Relaxed structures: R-3m Sb(0001) on Fm-3m BaF2(111)

1 cell of Sb(0001) on 1 of BaF2(111), with [2-1-10] along [10-1]; the film is strained by +0.5% and +0.5% in the plane and −0.7% along its normal. The learned potential PET-MAD placed the film on the substrate, for up to three pairs of terminations. DFT then relaxed up to 6 Å on each side of the interface, with the rest of the substrate held and the rest of the film rigid, and the same atoms of each slab alone.

The interface (Ba6F12Sb8), relaxed in r2SCAN+rVV10:
26
Lattice="4.3524 0 0 -2.1762 3.7693 0 0 0 48" pbc="T T F"
F 2.177 3.768 6.668
Ba 2.173 1.251 7.493
F -0.001 2.509 8.401
F 2.177 1.258 10.137
Ba -0.005 2.512 11.047
F 0 0 11.948
F 0 2.513 13.725
Ba 0 0 14.613
F 2.176 1.256 15.502
F 0 0 17.279
Ba 2.176 1.256 18.167
F 0 2.513 19.056
F 2.176 1.256 20.832
Ba 0.001 2.513 21.734
F 0.002 0 22.644
F 0.005 2.513 24.369
Ba 0.005 0.001 25.288
F 2.182 1.257 26.107
Sb 0.026 2.508 28.497
Sb -2.157 3.768 30
Sb 2.183 1.262 32.307
Sb -0.007 2.526 33.812
Sb -0.007 0.013 36.059
Sb 2.169 1.276 37.538
Sb -0.009 2.532 39.841
Sb 4.342 0.017 41.332

The strained slab of R-3m Sb(0001) alone (Sb8), relaxed in r2SCAN+rVV10:
8
Lattice="4.3524 0 0 -2.1762 3.7693 0 0 0 25.92" pbc="T T F"
Sb 0.047 2.498 6.533
Sb -2.138 3.76 8.047
Sb 2.209 1.246 10.337
Sb 0.02 2.51 11.843
Sb -2.156 3.767 14.09
Sb 2.196 1.26 15.569
Sb 0.017 2.516 17.872
Sb 0.016 0.001 19.363
